Relaxed structures from a DFT study of Si on In's site at the P core of the 90° Shockley partial in InP (F-43m)

They can include metastable forms and reference structures, such as a clean host or a free molecule. Learned potentials proposed many of the starting structures, and made any amorphous part.

The defect in the dipole's cell (In287P288Si, charge -3), relaxed in r2SCAN:
576
Lattice="20.4103 -20.5032 0.021 22.9027 20.5032 -0.0398 0 0 16.707" pbc="T T T"
P 21.221 -17.518 0.028
In 23.613 -16.654 0.02
P 16.275 -14.104 0.015
In 18.693 -13.248 0.014
P 11.417 -10.699 0.021
P 18.68 -10.682 0.006
P 21.158 -7.26 0.001
In 8.958 -6.379 0.014
In 30.723 -6.407 -0.002
P 8.86 -3.82 0.017
P 23.741 -3.828 -0.006
In 3.981 -2.982 0.016
In 18.942 -2.992 -0.003
In 8.19 0.405 0.036
P 36.879 2.913 -0.007
In 31.871 3.702 0.032
In 39.289 3.833 -0.005
P 31.888 6.302 0.013
P 24.589 6.425 -0.021
In 34.307 7.207 -0.005
In 19.827 7.287 -0.019
In 27.011 7.273 -0.022
P 19.84 9.833 -0.017
P 27.05 9.834 -0.02
In 15.052 10.62 -0.018
In 22.236 10.694 -0.02
In 29.475 10.677 -0.016
P 15.03 13.155 -0.003
P 22.192 13.246 -0.019
P 29.445 13.242 -0.024
In 24.593 14.104 -0.022
P 24.477 16.658 -0.023
In 19.666 17.494 -0.031
P 3.579 -0.441 0.09
In 1.161 0.433 0.054
In 33.207 -3.081 0.164
In 14.54 0.593 0.196
P 33.916 -0.566 0.744
In 12.054 0.594 1.462
P 35.947 -0.599 1.757
P 12.76 -3.731 1.927
In 12.677 -6.314 2.03
P 30.36 -0.365 2.011
In 25.44 0.441 2
P 11.42 3.037 2.01
P 25.688 2.997 2.042
In 28.138 3.83 2.033
In 6.755 3.904 2.035
In 13.781 3.944 2.039
In 9.065 7.299 2.026
P 17.611 -17.521 2.122
In 20.016 -16.658 2.117
P 19.908 -14.098 2.102
P 27.084 -14.051 2.066
In 14.996 -13.328 2.105
In 22.314 -13.238 2.095
P 15.026 -10.73 2.095
P 22.299 -10.676 2.088
P 29.45 -10.662 2.069
In 17.452 -9.85 2.096
In 31.855 -9.86 2.079
In 10.22 -9.788 2.112
In 24.701 -9.798 2.085
P 17.523 -7.276 2.098
P 31.843 -7.323 2.085
P 10.237 -7.195 2.1
P 24.762 -7.239 2.08
In 34.259 -6.585 2.132
In 19.952 -6.413 2.089
In 27.169 -6.365 2.076
P 5.236 -3.823 2.115
P 20.12 -3.85 2.092
P 27.329 -3.8 2.07
In 36.527 -3.114 2.051
In 22.553 -2.967 2.074
In 29.761 -2.961 2.095
In 7.656 -2.921 2.146
In 15.286 -2.937 2.056
P 15.906 -0.448 2.112
P 22.978 -0.426 2.056
In 18.277 0.423 2.1
In 40.846 0.427 2.104
P 4.395 2.98 2.082
P 18.499 2.982 2.072
In 35.508 3.581 2.08
In 20.892 3.857 2.074
P 35.476 6.222 2.068
P 20.998 6.414 2.073
P 28.23 6.4 2.052
P 13.837 6.477 2.068
In 30.671 7.232 2.079
In 16.244 7.266 2.074
In 23.401 7.282 2.072
P 16.246 9.805 2.079
P 23.435 9.839 2.073
P 30.704 9.815 2.069
In 18.635 10.668 2.073
In 25.847 10.698 2.072
P 18.59 13.212 2.072
P 25.816 13.258 2.072
In 20.972 14.089 2.068
In 28.233 14.119 2.073
P 20.853 16.638 2.066
In 23.232 17.511 2.06
P 22.858 20.057 2.069
P 34.219 -4.076 2.219
In 4.805 0.433 2.156
P 32.941 2.645 2.165
P 7.258 -0.379 2.26
Si 32.551 0.326 2.354
P 12.322 -0.426 3.852
P 13.864 -7.209 4.15
In 11.651 -2.893 4.087
P 39.554 -0.453 4.097
P 26.57 -0.42 4.102
In 29.016 0.454 4.107
P 14.918 2.971 4.113
P 7.875 3.105 4.144
In 10.264 3.942 4.11
In 24.499 3.856 4.142
P 24.611 6.419 4.15
P 10.256 6.484 4.112
In 27.035 7.275 4.148
In 19.63 17.526 4.139
P 21.227 -17.521 4.199
In 23.622 -16.656 4.192
P 16.244 -14.154 4.191
P 23.512 -14.097 4.181
In 18.662 -13.278 4.186
In 25.906 -13.226 4.17
P 11.419 -10.723 4.188
P 18.67 -10.709 4.178
P 25.879 -10.669 4.169
In 13.828 -9.803 4.174
In 21.085 -9.84 4.174
In 28.276 -9.808 4.161
P 21.155 -7.277 4.169
P 28.305 -7.258 4.166
In 16.313 -6.383 4.18
In 23.565 -6.394 4.164
In 30.71 -6.425 4.176
In 9.037 -6.253 4.192
P 30.79 -3.88 4.193
P 37.694 -3.896 4.176
P 16.438 -3.816 4.185
P 23.731 -3.837 4.154
P 9.076 -3.643 4.201
In 3.941 -2.992 4.191
In 18.908 -2.975 4.17
In 26.15 -2.958 4.153
In 33.157 -2.945 4.247
P 3.541 -0.448 4.187
P 19.359 -0.44 4.225
P 33.54 -0.42 4.175
In 36.97 0.281 4.202
In 1.125 0.425 4.185
In 14.717 0.397 4.189
In 21.792 0.431 4.16
P 36.789 2.863 4.167
P 22.079 2.985 4.152
P 29.299 2.996 4.151
In 31.786 3.734 4.236
In 17.307 3.832 4.153
In 39.217 3.773 4.157
P 31.864 6.322 4.161
P 17.404 6.39 4.165
In 34.302 7.175 4.164
In 12.652 7.299 4.155
In 19.799 7.257 4.162
P 12.643 9.833 4.152
P 19.822 9.811 4.164
P 27.08 9.846 4.151
In 15.057 10.618 4.179
In 22.219 10.681 4.161
In 29.507 10.717 4.159
P 15.031 13.142 4.205
P 22.172 13.235 4.161
P 29.516 13.302 4.152
In 17.388 14.069 4.158
In 24.572 14.094 4.156
P 24.444 16.648 4.154
In 8.372 0.589 4.387
In 10.852 0.588 5.652
P 29.451 -10.669 6.246
P 20.115 -3.863 6.243
In 22.544 -2.984 6.238
P 22.96 -0.445 6.233
P 30.027 -0.447 6.229
In 25.381 0.447 6.198
In 40.76 0.39 6.212
P 11.433 3.039 6.173
P 18.479 2.972 6.245
P 25.672 2.999 6.239
In 20.887 3.836 6.238
In 13.821 3.864 6.216
P 13.834 6.419 6.227
P 20.998 6.397 6.244
P 28.225 6.416 6.245
In 9.064 7.29 6.211
In 23.404 7.263 6.24
P 23.434 9.823 6.243
P 30.705 9.811 6.246
In 25.845 10.68 6.24
P 25.807 13.239 6.237
In 20.957 14.103 6.245
In 28.222 14.096 6.234
P 20.827 16.653 6.238
In 23.209 17.523 6.236
P 22.832 20.07 6.222
P 17.575 -17.545 6.28
In 19.985 -16.682 6.278
P 19.89 -14.117 6.274
P 27.082 -14.061 6.27
In 15.002 -13.307 6.277
In 22.297 -13.256 6.268
P 15.032 -10.717 6.256
P 22.282 -10.693 6.263
In 17.456 -9.852 6.263
In 10.222 -9.8 6.275
In 24.682 -9.814 6.252
In 31.853 -9.848 6.258
P 17.528 -7.284 6.252
P 24.731 -7.259 6.255
P 31.845 -7.318 6.261
P 10.237 -7.204 6.274
In 34.232 -6.474 6.285
In 19.953 -6.421 6.253
In 27.135 -6.395 6.254
In 12.676 -6.319 6.261
P 34.211 -3.967 6.317
P 5.213 -3.853 6.264
P 27.256 -3.845 6.253
P 12.749 -3.731 6.266
In 29.658 -2.973 6.272
In 36.552 -2.997 6.294
In 7.621 -2.929 6.265
In 15.255 -2.923 6.296
P 35.939 -0.565 6.312
P 7.002 -0.439 6.314
In 4.633 0.422 6.302
In 18.121 0.425 6.301
P 32.984 2.877 6.319
P 4.382 2.982 6.264
In 35.491 3.636 6.28
In 6.753 3.892 6.258
In 28.112 3.853 6.256
P 35.496 6.267 6.252
In 30.674 7.224 6.261
In 16.229 7.256 6.256
P 16.239 9.8 6.274
In 18.626 10.675 6.25
P 18.575 13.222 6.256
P 15.659 -0.383 6.413
In 32.517 0.296 6.393
P 10.583 -0.442 8.026
In 25.886 -13.203 8.342
P 25.868 -10.657 8.342
In 13.836 -9.831 8.349
In 28.272 -9.817 8.333
P 13.897 -7.252 8.324
P 21.135 -7.277 8.35
P 28.294 -7.273 8.338
In 16.337 -6.412 8.344
In 23.546 -6.406 8.343
In 30.695 -6.434 8.346
P 16.491 -3.855 8.339
P 30.77 -3.904 8.341
P 23.684 -3.85 8.341
In 18.94 -2.997 8.34
In 26.095 -2.968 8.33
In 11.278 -2.913 8.257
P 19.369 -0.462 8.332
P 39.673 -0.453 8.342
P 26.447 -0.426 8.326
In 21.779 0.431 8.311
In 28.874 0.44 8.292
P 36.822 2.871 8.344
P 7.933 2.982 8.322
P 22.063 2.982 8.332
P 29.308 2.979 8.342
P 15 3.106 8.328
In 39.217 3.795 8.33
In 10.291 3.9 8.271
In 17.376 3.901 8.339
In 24.484 3.852 8.334
P 10.253 6.448 8.292
P 17.44 6.443 8.343
P 24.6 6.412 8.333
In 34.301 7.192 8.341
In 12.654 7.268 8.311
In 19.831 7.285 8.333
In 27.022 7.265 8.34
P 12.645 9.807 8.313
P 19.84 9.833 8.335
P 27.054 9.827 8.335
In 22.236 10.695 8.33
In 29.482 10.664 8.341
P 22.185 13.247 8.326
P 29.449 13.233 8.329
In 17.373 14.072 8.35
In 24.586 14.104 8.324
P 24.465 16.658 8.315
In 19.616 17.514 8.336
P 21.21 -17.528 8.364
In 23.602 -16.664 8.365
P 16.255 -14.131 8.365
P 23.504 -14.103 8.355
In 18.668 -13.267 8.362
P 11.416 -10.708 8.369
P 18.666 -10.699 8.356
In 21.08 -9.838 8.351
In 8.959 -6.381 8.364
P 37.68 -3.905 8.396
P 8.862 -3.822 8.367
In 3.97 -2.984 8.36
In 33.141 -2.973 8.411
P 3.55 -0.444 8.423
In 37.16 0.271 8.365
In 1.119 0.418 8.362
In 8.193 0.404 8.386
In 31.808 3.758 8.415
P 31.859 6.348 8.37
In 15.035 10.668 8.351
P 14.99 13.206 8.375
P 33.674 -0.528 8.476
In 14.549 0.592 8.548
In 12.06 0.595 9.815
P 12.762 -3.73 10.279
P 17.603 -17.524 10.448
P 19.904 -14.105 10.445
P 27.084 -14.057 10.415
In 22.307 -13.25 10.442
P 15.034 -10.707 10.446
P 22.284 -10.691 10.437
P 29.456 -10.67 10.416
In 31.869 -9.87 10.421
In 17.457 -9.841 10.446
In 24.683 -9.822 10.435
P 17.518 -7.27 10.45
P 24.722 -7.269 10.431
P 31.863 -7.341 10.416
In 19.945 -6.415 10.441
In 27.125 -6.415 10.423
In 12.679 -6.312 10.38
P 20.096 -3.855 10.448
P 27.227 -3.866 10.414
In 22.523 -2.978 10.432
In 29.626 -3.007 10.402
In 15.29 -2.938 10.408
P 29.978 -0.479 10.364
P 22.878 -0.432 10.438
In 40.866 0.422 10.399
In 25.297 0.455 10.413
P 4.39 2.977 10.427
P 11.422 3.039 10.363
P 18.503 2.973 10.425
P 25.675 2.999 10.429
In 35.541 3.642 10.438
In 20.896 3.846 10.427
In 28.133 3.845 10.438
In 6.752 3.899 10.384
In 13.783 3.947 10.392
P 35.504 6.275 10.425
P 21.004 6.405 10.422
P 28.228 6.412 10.435
P 13.836 6.481 10.421
In 9.066 7.294 10.375
In 16.24 7.279 10.426
In 23.407 7.276 10.423
P 16.239 9.821 10.432
P 23.439 9.835 10.42
P 30.707 9.813 10.438
In 18.634 10.669 10.425
In 25.849 10.699 10.422
P 18.588 13.21 10.425
P 25.817 13.259 10.417
In 20.968 14.092 10.416
In 28.235 14.117 10.422
P 20.854 16.638 10.408
In 23.231 17.509 10.405
P 22.876 20.055 10.408
In 20.005 -16.666 10.452
In 15.012 -13.297 10.454
In 10.221 -9.786 10.46
P 10.239 -7.192 10.451
In 34.226 -6.418 10.493
P 5.234 -3.823 10.459
In 7.655 -2.921 10.494
In 36.528 -2.916 10.475
P 35.998 -0.457 10.493
P 15.913 -0.449 10.466
In 4.793 0.429 10.488
In 18.29 0.414 10.453
P 33.03 2.831 10.504
In 30.677 7.226 10.468
P 34.175 -3.89 10.569
P 7.25 -0.379 10.606
In 32.478 0.257 10.573
P 12.323 -0.425 12.205
In 11.652 -2.893 12.439
In 28.848 0.422 12.408
In 37.358 0.391 12.382
P 21.22 -17.521 12.543
In 23.618 -16.664 12.54
P 16.287 -14.101 12.538
P 23.505 -14.107 12.532
In 18.698 -13.249 12.535
In 25.899 -13.248 12.521
P 11.422 -10.699 12.544
P 18.682 -10.687 12.531
P 25.859 -10.696 12.52
In 28.258 -9.86 12.509
In 13.834 -9.787 12.524
In 21.094 -9.832 12.527
P 21.147 -7.273 12.525
P 28.26 -7.322 12.511
P 13.865 -7.196 12.504
In 30.674 -6.563 12.504
In 16.316 -6.377 12.535
In 23.554 -6.401 12.518
In 9.038 -6.251 12.544
P 30.664 -4.051 12.47
P 37.727 -3.896 12.517
P 16.437 -3.811 12.544
P 23.694 -3.847 12.517
In 3.95 -2.991 12.538
In 18.906 -2.976 12.535
In 26.104 -2.978 12.5
P 3.558 -0.447 12.534
P 26.442 -0.433 12.504
P 39.793 -0.44 12.53
In 1.146 0.43 12.52
In 14.72 0.396 12.542
P 36.888 2.948 12.524
P 14.916 2.971 12.466
P 22.069 2.986 12.52
P 29.345 2.952 12.523
P 7.873 3.107 12.496
In 17.306 3.827 12.503
In 39.287 3.836 12.501
In 10.263 3.945 12.462
In 24.486 3.863 12.513
P 17.405 6.385 12.508
P 24.608 6.426 12.513
P 10.257 6.487 12.466
In 19.801 7.249 12.508
In 34.309 7.206 12.503
In 12.654 7.304 12.51
In 27.028 7.294 12.514
P 12.644 9.84 12.509
P 19.829 9.801 12.508
P 27.078 9.861 12.511
In 15.047 10.662 12.52
In 22.222 10.678 12.506
In 29.509 10.721 12.519
P 15.019 13.198 12.535
P 22.181 13.232 12.502
P 29.516 13.306 12.508
In 17.399 14.072 12.512
In 24.578 14.095 12.503
P 24.454 16.648 12.497
In 19.668 17.517 12.502
P 9.076 -3.641 12.552
P 19.343 -0.441 12.6
In 21.768 0.434 12.562
In 31.871 3.696 12.594
P 31.883 6.306 12.56
In 32.97 -3.079 12.673
In 8.366 0.589 12.734
P 32.295 -0.605 13.273
In 10.849 0.588 14.002
P 30.271 -0.613 14.271
In 29.627 -3.091 14.537
P 36.252 -0.479 14.494
P 11.429 3.04 14.527
P 17.615 -17.514 14.643
In 20.021 -16.66 14.639
P 19.908 -14.099 14.63
P 27.083 -14.06 14.625
In 15.069 -13.238 14.623
In 22.313 -13.247 14.624
P 15.056 -10.665 14.611
P 22.286 -10.687 14.619
P 29.457 -10.667 14.604
In 10.221 -9.792 14.632
In 17.481 -9.822 14.618
In 24.686 -9.819 14.606
In 31.863 -9.849 14.623
P 17.54 -7.26 14.61
P 24.725 -7.266 14.608
P 31.859 -7.312 14.622
P 10.236 -7.197 14.631
In 19.966 -6.407 14.615
In 27.131 -6.427 14.6
In 12.676 -6.316 14.617
P 20.124 -3.851 14.611
P 27.224 -3.876 14.595
P 5.214 -3.846 14.618
P 12.747 -3.728 14.623
In 22.554 -2.975 14.616
In 36.551 -3.025 14.588
In 7.623 -2.926 14.619
P 22.973 -0.436 14.63
In 40.932 0.443 14.604
In 25.396 0.454 14.629
P 4.378 2.984 14.618
P 18.471 2.973 14.601
P 25.681 3.007 14.602
In 20.875 3.842 14.598
In 35.669 3.825 14.612
In 6.751 3.891 14.612
In 13.818 3.865 14.57
In 28.123 3.858 14.57
P 13.831 6.422 14.582
P 20.991 6.401 14.599
P 28.228 6.42 14.602
P 35.556 6.394 14.605
In 30.68 7.221 14.628
In 9.068 7.29 14.568
In 16.228 7.252 14.594
In 23.394 7.274 14.594
P 16.243 9.796 14.596
P 23.43 9.831 14.596
P 30.706 9.809 14.61
In 18.636 10.656 14.595
In 25.84 10.691 14.595
P 18.602 13.2 14.589
P 25.807 13.248 14.592
In 20.982 14.089 14.595
In 28.222 14.104 14.587
P 20.872 16.639 14.589
In 23.249 17.518 14.595
P 22.945 20.072 14.605
In 34.254 -6.482 14.653
P 34.212 -3.942 14.707
In 15.252 -2.922 14.655
P 7.003 -0.436 14.669
In 4.634 0.425 14.659
In 18.11 0.428 14.669
P 33.241 2.917 14.703
P 15.651 -0.382 14.772
In 33.912 0.424 14.958
P 10.579 -0.441 16.379
In 29.254 0.432 16.537
In 11.276 -2.911 16.613
P 26.725 -0.42 16.633
In 37.366 0.37 16.579
P 29.375 2.984 16.631
In 10.289 3.9 16.627
P 23.514 -14.092 16.715
In 25.896 -13.191 16.699
P 25.881 -10.642 16.698
In 13.841 -9.825 16.709
In 21.096 -9.823 16.709
In 28.285 -9.798 16.689
P 13.899 -7.248 16.682
P 28.318 -7.246 16.693
In 16.339 -6.408 16.704
In 23.572 -6.388 16.703
P 16.494 -3.852 16.698
P 37.725 -3.924 16.672
P 30.793 -3.841 16.675
In 26.163 -2.943 16.693
P 19.37 -0.456 16.698
P 39.776 -0.455 16.686
In 21.78 0.437 16.691
P 7.93 2.983 16.678
P 22.058 2.99 16.688
P 14.996 3.106 16.682
In 17.369 3.905 16.692
In 24.475 3.868 16.679
P 10.252 6.449 16.651
P 17.435 6.446 16.688
In 12.652 7.268 16.67
P 12.645 9.81 16.682
In 17.408 14.038 16.676
